Relaxed structures: amorphous Sn52Si30W18 oxide

A learned potential made each cell by melting and quenching, and DFT then relaxed it at 0 K.

A cell of the glass, with its volume free (O69Si10Sn17W5), relaxed in r2SCAN+rVV10:
101
Lattice="11.37 0 0 0 11.37 0 0 0 11.37" pbc="T T T"
O 7.412 5.285 0.002
O 8.635 0.985 0.096
O 3.898 5.498 0.072
O 10.154 5.956 0.074
Sn 1.308 10.474 0.339
Sn 9.07 10.475 0.48
O 2.635 9.099 0.815
O 5.453 8.609 1.1
O 5.345 10.982 1.349
Sn 8.743 5.185 1.439
Sn 2.26 2.191 1.476
O 8.981 3.254 1.512
Si 3.909 5.322 1.669
O 2.535 4.36 1.941
O 1.225 6.621 2.008
O 5.102 4.312 2.059
O 7.669 9.962 2.093
O 1.588 0.196 2.212
O 0.519 3.1 2.194
O 10.243 10.62 2.187
O 3.914 1.898 2.458
O 3.882 6.66 2.517
Sn 2.567 8.133 2.578
W 0.825 5.033 2.724
O 10.426 5.221 2.672
W 5.73 9.767 2.691
Sn 9.969 2.371 2.94
O 7.847 6.177 2.894
O 0.863 9.175 2.89
Si 4.908 3.035 3.045
O 8.553 0.99 3.36
O 6.393 2.565 3.402
O 3.961 9.443 3.439
O 6.378 8.247 3.655
Sn 8.908 10.368 3.65
W 0.622 10.824 3.696
O 11.234 1.119 3.888
O 5.868 11.108 3.894
Si 7.635 7.277 4.037
O 8.87 8.381 4.138
O 4.205 3.563 4.422
O 1.292 5.163 4.419
O 9.593 3.37 4.589
Sn 7.034 1.255 4.676
O 2.402 7.853 4.758
O 10.567 10.103 4.874
O 1.876 10.7 4.944
O 10.569 6.693 5.335
O 7.853 10.815 5.335
Sn 3.475 9.511 5.515
O 7.672 6.809 5.625
Sn 1.097 6.761 5.822
Si 4.908 3.455 5.863
O 6.26 4.3 5.929
O 5.443 1.851 6.049
Sn 9.871 8.426 5.995
Si 9.504 2.919 6.135
O 5.125 8.584 6.191
O 8.242 1.801 6.26
O 3.912 11.16 6.531
O 10.799 2.21 6.736
O 3.782 3.846 6.911
Sn 7.585 5.323 6.905
O 9.162 4.23 7.018
O 0.291 8.303 6.963
Si 5.013 0.703 7.244
O 1.877 5.729 7.245
Sn 8.261 11.176 7.288
O 8.831 9.288 7.412
O 2.739 8.834 7.479
O 6.339 11.248 7.644
Si 3.245 5.087 7.784
O 11.212 10.902 7.821
O 4.459 6.171 7.855
Sn 4.535 8.097 7.972
Sn 1.017 9.458 8.428
Sn 11.257 1.403 8.459
O 4.483 1.585 8.458
O 1.754 1.878 8.472
O 9.433 6.869 8.744
O 8.992 0.817 8.816
O 7.132 5.452 8.768
O 2.964 4.532 9.263
Sn 3.033 1.138 9.721
O 5.088 8.599 9.749
O 2.066 10.482 9.752
O 7.927 3.082 9.899
O 0.37 8.061 9.853
O 10.498 2.369 10.021
O 5.5 3.946 10.049
Si 7.041 4.437 10.043
Si 8.953 1.857 10.143
W 10.118 7.336 10.26
O 4.435 11.207 10.433
Si 3.981 4.201 10.462
O 7.141 10.251 10.732
O 10.879 10.542 10.943
O 3.421 2.801 11.109
O 9.081 8.534 11.103
W 5.458 9.879 11.071
O 1.711 1.067 11.3

A cell of the glass, with its volume free (O68Si9Sn16W6), relaxed in r2SCAN+rVV10:
99
Lattice="11.2234 0 0 0 11.2234 0 0 0 11.2234" pbc="T T T"
O 7.399 8.258 0.239
W 10.608 0.087 0.275
Sn 4.423 0.696 0.393
O 4.788 2.956 0.389
O 8.919 0.812 0.61
Sn 2.821 3.327 0.634
Sn 10.464 3.816 0.593
O 9.949 9.664 0.61
O 3.115 5.394 0.654
Sn 7.854 10.28 0.814
Sn 8.152 6.23 0.879
O 6.291 5.601 1.193
O 6.205 0.221 1.27
O 11.014 1.968 1.324
O 8.747 4.322 1.254
O 3.777 10.073 1.302
O 1.091 8.299 1.617
O 3.089 1.487 1.66
Sn 1.8 6.456 1.785
O 0.118 5.079 1.992
O 0.439 10.905 2.038
O 3.622 7.49 2.34
O 8.922 7.183 2.382
O 2.486 3.555 2.616
Si 0.811 9.43 2.723
W 3.849 9.167 2.829
O 8.044 10.169 2.768
O 5.221 3.22 3.122
Sn 0.389 1.505 3.176
O 5.627 9.435 3.155
Sn 6.386 0.112 3.448
W 3.763 2.441 3.505
O 2.214 9.754 3.527
Sn 9.051 8.626 3.622
O 4.463 0.677 3.657
Si 0.253 4.998 3.675
O 1.565 5.962 3.731
O 10.957 8.958 3.796
O 7.47 1.641 3.881
O 0.269 3.398 4.118
O 10.256 0.528 4.15
O 1.896 1.325 4.431
O 10.323 5.678 4.589
O 8.054 4.414 4.925
O 8.301 7.288 4.969
O 4.03 8.743 4.956
O 3.48 3.243 5.164
Si 8.875 5.74 5.3
O 8.827 9.847 5.272
O 6.02 10.772 5.526
Sn 7.837 2.566 5.565
Si 9.806 11.187 5.597
Sn 1.725 2.707 5.909
W 5.142 9.383 6.158
O 9.139 1.26 6.318
O 11.105 10.686 6.495
O 6.396 8.193 6.578
O 6.362 2.219 6.831
O 10.423 8.16 6.765
O 0.477 3.811 6.886
O 8.787 6.076 6.915
Sn 8.447 8.313 6.852
O 1.828 8.371 6.865
O 2.563 1.613 7.419
W 0.493 9.182 7.53
O 8.245 3.595 7.741
O 4.229 9.755 7.687
O 8.528 10.178 7.663
Si 7.057 2.571 8.268
O 1.644 10.504 8.466
O 2.423 4.901 8.746
Sn 8.89 5.227 8.734
O 10.858 6.004 8.745
O 8.204 7.745 8.812
O 7.743 1.245 8.914
O 0.48 2.011 8.898
Sn 0.64 4.129 8.867
Si 8.554 11.115 8.938
W 1.903 0.989 9.018
O 0.037 8.521 9.27
Si 4.319 9.323 9.309
O 6.126 3.178 9.385
O 5.732 8.545 9.371
O 10.009 0.031 9.646
O 4.923 5.828 9.711
O 3.168 8.291 9.705
O 10.032 3.848 9.806
Si 7.243 8.497 9.851
Sn 3.081 6.306 9.956
Si 11.057 7.086 10.03
O 7.644 10.156 10.001
O 4.378 10.781 9.99
O 3.053 1.767 10.23
O 7.602 5.521 10.155
O 1.031 0.227 10.734
Sn 5.884 4.521 10.815
O 1.216 6.661 10.799
O 1.087 3.733 10.948
O 9.841 6.747 10.991

A cell of the glass, with its volume free (O67Si10Sn16W5), relaxed in r2SCAN+rVV10:
98
Lattice="10.9229 0 0 0 10.9229 0 0 0 10.9229" pbc="T T T"
O 3.814 7.507 0
Sn 10.893 10.512 0.066
Sn 0.022 3.392 0.221
W 2.192 6.654 0.168
Si 5.379 7.039 0.157
O 6.874 10.249 0.245
O 2.635 1.728 0.275
O 10.89 5.669 0.297
O 2.742 4.934 0.401
O 5.362 5.498 0.54
Sn 6.507 3.951 0.911
O 10.789 1.553 1.023
O 7.389 1.954 1.168
W 9.36 5.759 1.244
O 1.227 7.74 1.302
O 6.074 7.952 1.33
Sn 7.992 8.885 1.316
O 9.42 10.196 1.258
Sn 3.153 3.25 1.457
O 1.365 10.409 1.511
O 9.508 3.968 1.57
O 5.023 3.103 1.869
O 1.107 3.718 2.014
O 8.793 7.226 2.346
O 7.417 4.89 2.51
O 3.581 8.141 2.625
Sn 0.885 1.144 2.731
Sn 1.713 8.948 2.912
O 2.706 1.983 2.966
O 10.557 5.796 3.041
Sn 5.353 9.148 3.005
O 4.382 10.864 2.971
O 2.34 5.669 3.116
O 7.275 9.496 3.073
Si 0.972 4.831 3.306
O 5.104 5.486 3.683
O 10.755 8.876 3.74
O 1.826 10.701 4.039
O 10.342 1.016 4.058
W 6.752 5.017 4.223
Sn 3.629 6.782 4.241
Sn 9.535 7.37 4.339
W 3.757 0.969 4.476
O 0.858 3.985 4.64
O 5.332 1.857 4.707
O 7.61 6.484 4.654
O 7.583 3.471 4.779
O 2.097 8.016 4.785
O 5.071 8.206 4.756
Sn 10.758 10.466 5.284
O 2.665 1.989 5.486
O 9.137 8.957 5.631
O 4.054 10.622 5.673
O 9.91 6.204 5.837
O 3.365 5.73 5.853
O 5.615 4.354 6.059
Sn 6.536 2.504 6.209
Sn 1.478 3.416 6.438
Si 1.935 8.362 6.431
O 6.886 10.232 6.463
O 1.068 9.724 6.582
Sn 5.111 9.188 6.677
O 9.38 0.061 6.91
O 0.36 1.851 6.882
Si 4.218 4.867 6.894
Si 8.325 9.667 6.889
O 1.081 7.149 7.005
O 6.247 7.639 7.07
O 3.372 8.33 7.093
Si 10.771 6.169 7.209
O 8.172 2.765 7.446
O 3.182 3.752 7.403
O 0.256 4.636 7.453
O 5.41 1.828 7.61
O 7.461 5.659 7.997
Sn 9.83 1.624 8.142
O 4.823 5.642 8.188
Si 6.148 6.592 8.247
O 8.485 8.879 8.311
O 4.891 10.206 8.381
O 9.942 6.693 8.543
Si 4.618 0.827 8.585
O 3.048 1.248 8.642
Sn 8.072 4.165 8.989
Si 9.529 8.074 9.3
O 0.577 0.838 9.5
O 8.441 0.838 9.507
O 1.622 6.801 9.507
O 9.691 3.199 9.551
O 10.75 9.087 9.635
Si 1.982 1.778 9.71
O 1.367 3.28 9.664
O 6.156 7.319 9.699
O 6.707 3.15 9.979
O 5.263 1.132 10.1
W 7.015 1.011 10.629
O 8.877 7.648 10.783
O 8.06 5.228 10.905
